Relaxed structures from a DFT study of SiHI adsorbed on Mo(110)

They can include metastable forms and reference structures, such as a clean host or a free molecule. Learned potentials proposed many of the starting structures, and made any amorphous part.

A slab (HIMo64Si), relaxed in rev-vdW-DF2 with the first 32 atoms held:
67
Lattice="10.9074 0 0 -3.6358 10.2836 0 0 0 25" pbc="T T F"
Mo 0 0 6
Mo 2.727 0 6
Mo 5.454 0 6
Mo 8.181 0 6
Mo -0.909 2.571 6
Mo 1.818 2.571 6
Mo 4.545 2.571 6
Mo 7.272 2.571 6
Mo -1.818 5.142 6
Mo 0.909 5.142 6
Mo 3.636 5.142 6
Mo 6.363 5.142 6
Mo -2.727 7.713 6
Mo 0 7.713 6
Mo 2.727 7.713 6
Mo 5.454 7.713 6
Mo 0.909 1.285 8.226
Mo 3.636 1.285 8.226
Mo 6.363 1.285 8.226
Mo 9.089 1.285 8.226
Mo 0 3.856 8.226
Mo 2.727 3.856 8.226
Mo 5.454 3.856 8.226
Mo 8.181 3.856 8.226
Mo -0.909 6.427 8.226
Mo 1.818 6.427 8.226
Mo 4.545 6.427 8.226
Mo 7.272 6.427 8.226
Mo -1.818 8.998 8.226
Mo 0.909 8.998 8.226
Mo 3.636 8.998 8.226
Mo 6.363 8.998 8.226
Mo -1.809 5.141 10.448
Mo -2.705 7.712 10.448
Mo 5.471 7.733 10.447
Mo 7.27 10.263 10.444
Mo 5.449 0.006 10.454
Mo 8.173 0.009 10.469
Mo 1.806 2.56 10.461
Mo 4.535 2.581 10.484
Mo 7.259 2.582 10.464
Mo 9.994 2.566 10.474
Mo 0.918 5.131 10.483
Mo 3.645 5.149 10.453
Mo 6.365 5.149 10.46
Mo 0.013 7.703 10.459
Mo 2.731 7.719 10.469
Mo -0.905 10.28 10.46
Mo 0.943 1.215 12.596
Mo 3.697 1.229 12.611
Mo 6.349 1.305 12.615
Mo 9.071 1.276 12.59
Mo 8.17 3.841 12.602
Mo -0.108 3.902 12.642
Mo -0.886 6.429 12.617
Mo 7.335 6.421 12.593
Mo 4.583 6.497 12.624
Mo -1.817 8.983 12.598
Mo 0.912 8.991 12.609
Mo 3.614 9.025 12.603
Mo 6.35 9.006 12.577
Mo 2.683 3.788 12.679
Mo 5.415 3.862 12.698
Mo 1.838 6.436 12.658
H 5.954 5.579 13.667
Si 3.552 5.258 14.466
I 1.057 2.764 14.915

A slab (HIMo64Si), relaxed in rev-vdW-DF2 with the first 32 atoms held:
67
Lattice="10.9074 0 0 -3.6358 10.2836 0 0 0 25" pbc="T T F"
Mo 0 0 6
Mo 2.727 0 6
Mo 5.454 0 6
Mo 8.181 0 6
Mo -0.909 2.571 6
Mo 1.818 2.571 6
Mo 4.545 2.571 6
Mo 7.272 2.571 6
Mo -1.818 5.142 6
Mo 0.909 5.142 6
Mo 3.636 5.142 6
Mo 6.363 5.142 6
Mo -2.727 7.713 6
Mo 0 7.713 6
Mo 2.727 7.713 6
Mo 5.454 7.713 6
Mo 0.909 1.285 8.226
Mo 3.636 1.285 8.226
Mo 6.363 1.285 8.226
Mo 9.089 1.285 8.226
Mo 0 3.856 8.226
Mo 2.727 3.856 8.226
Mo 5.454 3.856 8.226
Mo 8.181 3.856 8.226
Mo -0.909 6.427 8.226
Mo 1.818 6.427 8.226
Mo 4.545 6.427 8.226
Mo 7.272 6.427 8.226
Mo -1.818 8.998 8.226
Mo 0.909 8.998 8.226
Mo 3.636 8.998 8.226
Mo 6.363 8.998 8.226
Mo 0.018 0.026 10.432
Mo 3.62 5.119 10.439
Mo 5.462 7.719 10.435
Mo 8.182 0.001 10.473
Mo 1.821 2.575 10.467
Mo 4.55 2.564 10.467
Mo 7.272 2.574 10.457
Mo 9.994 2.576 10.465
Mo 0.901 5.146 10.469
Mo 6.358 5.146 10.468
Mo 9.079 5.153 10.47
Mo -2.723 7.717 10.472
Mo 0.003 7.714 10.458
Mo 2.732 7.709 10.469
Mo -0.903 10.28 10.466
Mo 1.829 10.277 10.467
Mo 0.907 1.281 12.594
Mo 3.631 1.285 12.6
Mo 6.372 1.285 12.612
Mo 9.075 1.302 12.605
Mo 2.717 3.841 12.59
Mo 5.471 3.824 12.599
Mo 0.002 3.852 12.599
Mo 8.168 3.873 12.608
Mo -0.914 6.434 12.614
Mo 1.783 6.434 12.602
Mo 4.514 6.383 12.621
Mo -1.802 8.986 12.604
Mo 0.935 8.993 12.606
Mo 6.384 9.035 12.606
Mo 7.287 6.432 12.669
Mo 3.643 9.029 12.651
H 4.299 6.488 14.446
Si 5.53 7.673 14.468
I 5.587 7.741 16.934

A slab (HIMo64Si), relaxed in rev-vdW-DF2 with the first 32 atoms held:
67
Lattice="10.9074 0 0 -3.6358 10.2836 0 0 0 25" pbc="T T F"
Mo 0 0 6
Mo 2.727 0 6
Mo 5.454 0 6
Mo 8.181 0 6
Mo -0.909 2.571 6
Mo 1.818 2.571 6
Mo 4.545 2.571 6
Mo 7.272 2.571 6
Mo -1.818 5.142 6
Mo 0.909 5.142 6
Mo 3.636 5.142 6
Mo 6.363 5.142 6
Mo -2.727 7.713 6
Mo 0 7.713 6
Mo 2.727 7.713 6
Mo 5.454 7.713 6
Mo 0.909 1.285 8.226
Mo 3.636 1.285 8.226
Mo 6.363 1.285 8.226
Mo 9.089 1.285 8.226
Mo 0 3.856 8.226
Mo 2.727 3.856 8.226
Mo 5.454 3.856 8.226
Mo 8.181 3.856 8.226
Mo -0.909 6.427 8.226
Mo 1.818 6.427 8.226
Mo 4.545 6.427 8.226
Mo 7.272 6.427 8.226
Mo -1.818 8.998 8.226
Mo 0.909 8.998 8.226
Mo 3.636 8.998 8.226
Mo 6.363 8.998 8.226
Mo 1.821 2.592 10.443
Mo 3.63 5.118 10.449
Mo -0.006 7.714 10.449
Mo 0.013 0.005 10.463
Mo 2.727 0 10.474
Mo -0.908 2.577 10.461
Mo 4.55 2.551 10.454
Mo 7.276 2.563 10.451
Mo 0.901 5.148 10.461
Mo 6.363 5.138 10.467
Mo 9.08 5.151 10.466
Mo 2.72 7.702 10.46
Mo 5.44 7.708 10.457
Mo 8.167 7.719 10.49
Mo 1.826 10.274 10.453
Mo 4.556 10.281 10.473
Mo 0.884 1.344 12.599
Mo 3.672 1.293 12.577
Mo 6.374 1.28 12.617
Mo 9.036 1.339 12.606
Mo 0.012 3.849 12.617
Mo 5.479 3.802 12.602
Mo 2.713 3.872 12.578
Mo 8.201 3.856 12.601
Mo -0.934 6.421 12.611
Mo 1.788 6.443 12.596
Mo 4.494 6.379 12.627
Mo -1.716 8.94 12.64
Mo 0.926 8.999 12.609
Mo 7.257 6.427 12.68
Mo 3.637 9.008 12.656
Mo 6.394 9.064 12.681
H 5.789 5.39 13.677
Si 5.18 7.846 14.474
I -2.888 10.066 14.915

A slab (HIMo64Si), relaxed in rev-vdW-DF2 with the first 32 atoms held:
67
Lattice="10.9074 0 0 -3.6358 10.2836 0 0 0 25" pbc="T T F"
Mo 0 0 6
Mo 2.727 0 6
Mo 5.454 0 6
Mo 8.181 0 6
Mo -0.909 2.571 6
Mo 1.818 2.571 6
Mo 4.545 2.571 6
Mo 7.272 2.571 6
Mo -1.818 5.142 6
Mo 0.909 5.142 6
Mo 3.636 5.142 6
Mo 6.363 5.142 6
Mo -2.727 7.713 6
Mo 0 7.713 6
Mo 2.727 7.713 6
Mo 5.454 7.713 6
Mo 0.909 1.285 8.226
Mo 3.636 1.285 8.226
Mo 6.363 1.285 8.226
Mo 9.089 1.285 8.226
Mo 0 3.856 8.226
Mo 2.727 3.856 8.226
Mo 5.454 3.856 8.226
Mo 8.181 3.856 8.226
Mo -0.909 6.427 8.226
Mo 1.818 6.427 8.226
Mo 4.545 6.427 8.226
Mo 7.272 6.427 8.226
Mo -1.818 8.998 8.226
Mo 0.909 8.998 8.226
Mo 3.636 8.998 8.226
Mo 6.363 8.998 8.226
Mo 0.936 5.165 10.427
Mo 4.532 10.251 10.427
Mo 2.714 0.009 10.476
Mo 5.447 0.003 10.471
Mo 10.904 0.003 10.467
Mo 1.814 2.573 10.467
Mo 4.543 2.575 10.46
Mo 7.268 2.556 10.463
Mo 9.99 2.577 10.459
Mo 3.644 5.139 10.46
Mo 6.375 5.133 10.476
Mo -1.805 5.151 10.463
Mo -0.005 7.718 10.471
Mo 2.728 7.712 10.46
Mo 5.459 7.706 10.46
Mo 8.176 7.713 10.46
Mo 9.07 1.216 12.578
Mo 3.606 1.292 12.603
Mo 6.341 1.296 12.602
Mo 2.753 3.844 12.614
Mo 0.059 3.898 12.578
Mo 5.435 3.854 12.621
Mo -0.926 6.444 12.602
Mo 1.81 6.426 12.586
Mo 4.536 6.434 12.594
Mo 7.268 6.446 12.621
Mo -1.834 9.024 12.603
Mo 0.927 8.986 12.609
Mo 3.635 9.006 12.586
Mo 6.383 8.977 12.614
Mo 0.884 1.303 12.676
Mo 8.135 3.889 12.707
Si 9.677 2.798 14.419
H 8.22 3.829 14.528
I 9.926 2.626 16.867
